Relaxed structures from a DFT study of the etch step *CuF + *F → CuF2(g) (the Cu is an adatom, and takes F from the terrace) on Cu(100) with 1.0 F per nm² on its terrace

They can include metastable forms and reference structures, such as a clean host or a free molecule. Learned potentials proposed many of the starting structures, and made any amorphous part.

A slab (Cu65F2), relaxed in r2SCAN+rVV10 with the first 32 atoms held:
67
Lattice="10.07 0 0 0 10.07 0 0 0 22.5" pbc="T T F"
Cu 1.259 1.259 6
Cu 3.776 1.259 6
Cu 6.294 1.259 6
Cu 8.811 1.259 6
Cu 1.259 3.776 6
Cu 3.776 3.776 6
Cu 6.294 3.776 6
Cu 8.811 3.776 6
Cu 1.259 6.294 6
Cu 3.776 6.294 6
Cu 6.294 6.294 6
Cu 8.811 6.294 6
Cu 1.259 8.811 6
Cu 3.776 8.811 6
Cu 6.294 8.811 6
Cu 8.811 8.811 6
Cu 0 0 7.78
Cu 2.518 0 7.78
Cu 5.035 0 7.78
Cu 7.552 0 7.78
Cu 0 2.518 7.78
Cu 2.518 2.518 7.78
Cu 5.035 2.518 7.78
Cu 7.552 2.518 7.78
Cu 0 5.035 7.78
Cu 2.518 5.035 7.78
Cu 5.035 5.035 7.78
Cu 7.552 5.035 7.78
Cu 0 7.552 7.78
Cu 2.518 7.552 7.78
Cu 5.035 7.552 7.78
Cu 7.552 7.552 7.78
Cu 1.268 8.809 9.542
Cu 1.255 1.249 9.585
Cu 3.761 1.246 9.582
Cu 6.296 1.264 9.556
Cu 8.825 1.252 9.589
Cu 1.258 3.774 9.561
Cu 3.771 3.776 9.553
Cu 6.296 3.781 9.573
Cu 8.811 3.774 9.564
Cu 1.259 6.295 9.568
Cu 3.785 6.313 9.613
Cu 6.278 6.306 9.59
Cu 8.822 6.301 9.578
Cu 3.779 8.799 9.605
Cu 6.28 8.8 9.58
Cu 8.828 8.817 9.577
Cu 2.55 0.03 11.349
Cu 7.533 -0.001 11.292
Cu 5.049 0.05 11.303
Cu 0.003 2.546 11.304
Cu 2.522 2.523 11.306
Cu 5.034 2.513 11.305
Cu 7.551 2.515 11.306
Cu 2.485 4.987 11.34
Cu 5.041 4.977 11.306
Cu 7.558 5.032 11.298
Cu 10.062 5.032 11.304
Cu 2.491 7.516 11.329
Cu 10.046 7.524 11.338
Cu 7.591 7.554 11.298
Cu 10.027 0.038 11.354
Cu 5.119 7.635 11.445
F 1.245 8.942 12.557
Cu 3.761 6.198 12.896
F 4.99 7.515 13.46

A slab (Cu65F2), relaxed in r2SCAN+rVV10 with the first 32 atoms held:
67
Lattice="10.07 0 0 0 10.07 0 0 0 22.5" pbc="T T F"
Cu 1.259 1.259 6
Cu 3.776 1.259 6
Cu 6.294 1.259 6
Cu 8.811 1.259 6
Cu 1.259 3.776 6
Cu 3.776 3.776 6
Cu 6.294 3.776 6
Cu 8.811 3.776 6
Cu 1.259 6.294 6
Cu 3.776 6.294 6
Cu 6.294 6.294 6
Cu 8.811 6.294 6
Cu 1.259 8.811 6
Cu 3.776 8.811 6
Cu 6.294 8.811 6
Cu 8.811 8.811 6
Cu 0 0 7.78
Cu 2.518 0 7.78
Cu 5.035 0 7.78
Cu 7.552 0 7.78
Cu 0 2.518 7.78
Cu 2.518 2.518 7.78
Cu 5.035 2.518 7.78
Cu 7.552 2.518 7.78
Cu 0 5.035 7.78
Cu 2.518 5.035 7.78
Cu 5.035 5.035 7.78
Cu 7.552 5.035 7.78
Cu 0 7.552 7.78
Cu 2.518 7.552 7.78
Cu 5.035 7.552 7.78
Cu 7.552 7.552 7.78
Cu 6.267 1.249 9.585
Cu 1.282 1.251 9.607
Cu 3.76 1.259 9.616
Cu 8.809 1.261 9.551
Cu 1.267 3.754 9.585
Cu 3.762 3.757 9.589
Cu 6.3 3.786 9.555
Cu 8.81 3.779 9.571
Cu 1.257 6.284 9.559
Cu 3.791 6.301 9.557
Cu 6.303 6.3 9.567
Cu 8.812 6.295 9.572
Cu 1.275 8.821 9.58
Cu 3.779 8.826 9.579
Cu 6.282 8.822 9.586
Cu 8.812 8.805 9.56
Cu 7.585 0.005 11.294
Cu 7.545 2.513 11.303
Cu 10.004 2.512 11.304
Cu 5.084 2.559 11.305
Cu 0.007 5.038 11.295
Cu 7.569 5.031 11.311
Cu 2.525 5.074 11.294
Cu 5.077 5.074 11.335
Cu 2.5 7.511 11.291
Cu 5.047 7.533 11.303
Cu 0 7.555 11.299
Cu 7.559 7.556 11.306
Cu 10.051 10.067 11.293
Cu 5.117 0.024 11.394
Cu 2.416 2.479 11.432
Cu 2.454 10.016 11.408
F 3.808 9.793 12.789
Cu 3.828 3.841 12.886
F 2.484 2.636 13.431

A slab (Cu65F2), relaxed in r2SCAN+rVV10 with the first 32 atoms held:
67
Lattice="10.07 0 0 0 10.07 0 0 0 22.5" pbc="T T F"
Cu 1.259 1.259 6
Cu 3.776 1.259 6
Cu 6.294 1.259 6
Cu 8.811 1.259 6
Cu 1.259 3.776 6
Cu 3.776 3.776 6
Cu 6.294 3.776 6
Cu 8.811 3.776 6
Cu 1.259 6.294 6
Cu 3.776 6.294 6
Cu 6.294 6.294 6
Cu 8.811 6.294 6
Cu 1.259 8.811 6
Cu 3.776 8.811 6
Cu 6.294 8.811 6
Cu 8.811 8.811 6
Cu 0 0 7.78
Cu 2.518 0 7.78
Cu 5.035 0 7.78
Cu 7.552 0 7.78
Cu 0 2.518 7.78
Cu 2.518 2.518 7.78
Cu 5.035 2.518 7.78
Cu 7.552 2.518 7.78
Cu 0 5.035 7.78
Cu 2.518 5.035 7.78
Cu 5.035 5.035 7.78
Cu 7.552 5.035 7.78
Cu 0 7.552 7.78
Cu 2.518 7.552 7.78
Cu 5.035 7.552 7.78
Cu 7.552 7.552 7.78
Cu 1.26 3.778 9.549
Cu 1.252 1.271 9.586
Cu 3.757 1.275 9.593
Cu 6.289 1.256 9.562
Cu 8.819 1.266 9.59
Cu 3.761 3.776 9.58
Cu 6.284 3.785 9.57
Cu 8.824 3.77 9.585
Cu 1.259 6.279 9.58
Cu 3.776 6.293 9.576
Cu 6.3 6.299 9.566
Cu 8.828 6.275 9.594
Cu 1.268 8.802 9.57
Cu 3.782 8.818 9.565
Cu 6.293 8.81 9.585
Cu 8.809 8.806 9.562
Cu 5.034 0.015 11.308
Cu 7.555 0.002 11.306
Cu 5.036 2.523 11.305
Cu 7.517 2.517 11.299
Cu 5.05 5.036 11.33
Cu 7.542 5.031 11.302
Cu 2.553 5.072 11.338
Cu 0.007 7.553 11.305
Cu 2.521 7.567 11.33
Cu 5.054 7.571 11.321
Cu 7.569 7.552 11.308
Cu 0 10.034 11.299
Cu 2.514 10.06 11.302
Cu 2.537 2.501 11.359
Cu 10.008 2.456 11.361
Cu 10.052 5.054 11.358
F 1.131 3.648 12.547
Cu 3.823 6.338 12.961
F 4.01 6.475 14.691

A slab (Cu65F2), relaxed in r2SCAN+rVV10 with the first 32 atoms held:
67
Lattice="10.07 0 0 0 10.07 0 0 0 20" pbc="T T F"
Cu 1.259 1.259 6
Cu 3.776 1.259 6
Cu 6.294 1.259 6
Cu 8.811 1.259 6
Cu 1.259 3.776 6
Cu 3.776 3.776 6
Cu 6.294 3.776 6
Cu 8.811 3.776 6
Cu 1.259 6.294 6
Cu 3.776 6.294 6
Cu 6.294 6.294 6
Cu 8.811 6.294 6
Cu 1.259 8.811 6
Cu 3.776 8.811 6
Cu 6.294 8.811 6
Cu 8.811 8.811 6
Cu 0 0 7.78
Cu 2.518 0 7.78
Cu 5.035 0 7.78
Cu 7.552 0 7.78
Cu 0 2.518 7.78
Cu 2.518 2.518 7.78
Cu 5.035 2.518 7.78
Cu 7.552 2.518 7.78
Cu 0 5.035 7.78
Cu 2.518 5.035 7.78
Cu 5.035 5.035 7.78
Cu 7.552 5.035 7.78
Cu 0 7.552 7.78
Cu 2.518 7.552 7.78
Cu 5.035 7.552 7.78
Cu 7.552 7.552 7.78
Cu 6.267 1.249 9.586
Cu 1.282 1.252 9.607
Cu 3.759 1.258 9.616
Cu 8.808 1.26 9.552
Cu 1.266 3.755 9.585
Cu 3.762 3.757 9.588
Cu 6.299 3.786 9.555
Cu 8.811 3.78 9.571
Cu 1.257 6.286 9.56
Cu 3.79 6.301 9.557
Cu 6.303 6.3 9.567
Cu 8.811 6.294 9.573
Cu 1.274 8.823 9.581
Cu 3.778 8.825 9.579
Cu 6.281 8.823 9.587
Cu 8.811 8.805 9.56
Cu 7.585 0.005 11.294
Cu 7.545 2.513 11.302
Cu 10.005 2.511 11.304
Cu 5.082 2.559 11.306
Cu 0.009 5.04 11.294
Cu 7.57 5.031 11.311
Cu 2.526 5.074 11.293
Cu 5.078 5.073 11.334
Cu 2.499 7.511 11.292
Cu 5.046 7.532 11.302
Cu 7.556 7.556 11.305
Cu 10.068 7.556 11.298
Cu 10.05 10.067 11.293
Cu 5.117 0.022 11.396
Cu 2.418 2.48 11.432
Cu 2.454 10.016 11.411
F 3.807 9.807 12.793
Cu 3.827 3.844 12.887
F 2.477 2.648 13.431

A molecule (CuF2, net moment 1 μB), relaxed in r2SCAN+rVV10:
3
CuF2
Cu 0 0 0.003
F -1.45 0.877 -0.132
F 1.45 -0.877 0.129

A slab (Cu65F2), relaxed in r2SCAN+rVV10 with the first 32 atoms held:
67
Lattice="10.07 0 0 0 10.07 0 0 0 20" pbc="T T F"
Cu 1.259 1.259 6
Cu 3.776 1.259 6
Cu 6.294 1.259 6
Cu 8.811 1.259 6
Cu 1.259 3.776 6
Cu 3.776 3.776 6
Cu 6.294 3.776 6
Cu 8.811 3.776 6
Cu 1.259 6.294 6
Cu 3.776 6.294 6
Cu 6.294 6.294 6
Cu 8.811 6.294 6
Cu 1.259 8.811 6
Cu 3.776 8.811 6
Cu 6.294 8.811 6
Cu 8.811 8.811 6
Cu 0 0 7.78
Cu 2.518 0 7.78
Cu 5.035 0 7.78
Cu 7.552 0 7.78
Cu 0 2.518 7.78
Cu 2.518 2.518 7.78
Cu 5.035 2.518 7.78
Cu 7.552 2.518 7.78
Cu 0 5.035 7.78
Cu 2.518 5.035 7.78
Cu 5.035 5.035 7.78
Cu 7.552 5.035 7.78
Cu 0 7.552 7.78
Cu 2.518 7.552 7.78
Cu 5.035 7.552 7.78
Cu 7.552 7.552 7.78
Cu 1.254 1.254 9.567
Cu 3.78 1.261 9.588
Cu 6.273 1.273 9.586
Cu 8.8 1.272 9.572
Cu 1.259 3.776 9.565
Cu 3.791 3.756 9.588
Cu 6.296 3.776 9.599
Cu 8.797 3.796 9.587
Cu 1.262 6.298 9.568
Cu 3.79 6.281 9.572
Cu 6.314 6.279 9.586
Cu 8.81 6.292 9.589
Cu 1.26 8.811 9.574
Cu 3.771 8.807 9.568
Cu 6.293 8.812 9.564
Cu 8.816 8.815 9.569
Cu 7.554 0.015 11.299
Cu 10.065 0.006 11.307
Cu 2.466 2.518 11.304
Cu 7.558 2.513 11.321
Cu 10.055 2.517 11.3
Cu 0.053 5.034 11.303
Cu 2.535 5.034 11.3
Cu 5.032 5.041 11.322
Cu 2.522 7.546 11.306
Cu 5.034 7.537 11.3
Cu 0.004 7.558 11.302
Cu 7.55 7.605 11.303
Cu 5.037 10.018 11.304
Cu 2.512 10.064 11.302
Cu 4.986 2.47 11.398
Cu 7.602 5.084 11.398
Cu 6.298 3.776 13.215
F 5.023 2.502 13.412
F 7.573 5.049 13.412

A slab (Cu65F2), relaxed in r2SCAN+rVV10 with the first 32 atoms held:
67
Lattice="10.07 0 0 0 10.07 0 0 0 20" pbc="T T F"
Cu 1.259 1.259 6
Cu 3.776 1.259 6
Cu 6.294 1.259 6
Cu 8.811 1.259 6
Cu 1.259 3.776 6
Cu 3.776 3.776 6
Cu 6.294 3.776 6
Cu 8.811 3.776 6
Cu 1.259 6.294 6
Cu 3.776 6.294 6
Cu 6.294 6.294 6
Cu 8.811 6.294 6
Cu 1.259 8.811 6
Cu 3.776 8.811 6
Cu 6.294 8.811 6
Cu 8.811 8.811 6
Cu 0 0 7.78
Cu 2.518 0 7.78
Cu 5.035 0 7.78
Cu 7.552 0 7.78
Cu 0 2.518 7.78
Cu 2.518 2.518 7.78
Cu 5.035 2.518 7.78
Cu 7.552 2.518 7.78
Cu 0 5.035 7.78
Cu 2.518 5.035 7.78
Cu 5.035 5.035 7.78
Cu 7.552 5.035 7.78
Cu 0 7.552 7.78
Cu 2.518 7.552 7.78
Cu 5.035 7.552 7.78
Cu 7.552 7.552 7.78
Cu 3.776 1.241 9.568
Cu 1.25 1.256 9.573
Cu 6.304 1.27 9.6
Cu 8.789 1.287 9.609
Cu 1.25 3.772 9.565
Cu 3.766 3.763 9.554
Cu 6.308 3.758 9.571
Cu 8.805 3.762 9.583
Cu 1.268 6.297 9.564
Cu 3.784 6.306 9.583
Cu 6.282 6.312 9.571
Cu 8.823 6.308 9.554
Cu 1.268 8.814 9.574
Cu 3.8 8.783 9.61
Cu 6.284 8.8 9.599
Cu 8.813 8.828 9.57
Cu 4.995 4.98 11.24
Cu 7.597 5.09 11.239
Cu 0.001 0.002 11.312
Cu 5.036 0.001 11.319
Cu 0.014 2.524 11.314
Cu 2.507 2.513 11.304
Cu 4.988 2.494 11.31
Cu 0.014 5.047 11.294
Cu 2.507 5.022 11.295
Cu 2.501 7.546 11.314
Cu 0.008 7.556 11.303
Cu 7.599 7.575 11.311
Cu 2.518 10.068 11.31
Cu 7.554 10.068 11.316
Cu 5.041 7.542 11.449
Cu 7.544 2.528 11.45
F 7.027 3.381 13.295
Cu 6.299 5.049 13.283
F 5.575 6.717 13.299

A slab (Cu65F2), relaxed in r2SCAN+rVV10 with the first 32 atoms held:
67
Lattice="10.07 0 0 0 10.07 0 0 0 20" pbc="T T F"
Cu 1.259 1.259 6
Cu 3.776 1.259 6
Cu 6.294 1.259 6
Cu 8.811 1.259 6
Cu 1.259 3.776 6
Cu 3.776 3.776 6
Cu 6.294 3.776 6
Cu 8.811 3.776 6
Cu 1.259 6.294 6
Cu 3.776 6.294 6
Cu 6.294 6.294 6
Cu 8.811 6.294 6
Cu 1.259 8.811 6
Cu 3.776 8.811 6
Cu 6.294 8.811 6
Cu 8.811 8.811 6
Cu 0 0 7.78
Cu 2.518 0 7.78
Cu 5.035 0 7.78
Cu 7.552 0 7.78
Cu 0 2.518 7.78
Cu 2.518 2.518 7.78
Cu 5.035 2.518 7.78
Cu 7.552 2.518 7.78
Cu 0 5.035 7.78
Cu 2.518 5.035 7.78
Cu 5.035 5.035 7.78
Cu 7.552 5.035 7.78
Cu 0 7.552 7.78
Cu 2.518 7.552 7.78
Cu 5.035 7.552 7.78
Cu 7.552 7.552 7.78
Cu 3.775 1.244 9.57
Cu 1.251 1.255 9.574
Cu 6.303 1.27 9.6
Cu 8.788 1.285 9.609
Cu 1.25 3.772 9.566
Cu 3.766 3.763 9.554
Cu 6.305 3.758 9.571
Cu 8.805 3.763 9.583
Cu 1.268 6.297 9.566
Cu 3.783 6.308 9.583
Cu 6.283 6.311 9.572
Cu 8.821 6.307 9.555
Cu 1.267 8.814 9.574
Cu 3.8 8.785 9.609
Cu 6.285 8.799 9.601
Cu 8.813 8.827 9.57
Cu 4.992 4.981 11.239
Cu 7.595 5.088 11.24
Cu 0 0 11.311
Cu 2.518 0 11.31
Cu 5.035 0.002 11.317
Cu 0.013 2.523 11.313
Cu 2.507 2.515 11.304
Cu 4.989 2.495 11.312
Cu 0.013 5.046 11.295
Cu 2.505 5.025 11.296
Cu 2.504 7.547 11.314
Cu 0.012 7.556 11.303
Cu 7.6 7.574 11.313
Cu 7.553 10.069 11.317
Cu 7.547 2.527 11.447
Cu 5.04 7.543 11.448
F 6.975 3.355 13.295
Cu 6.294 5.04 13.28
F 5.613 6.726 13.297
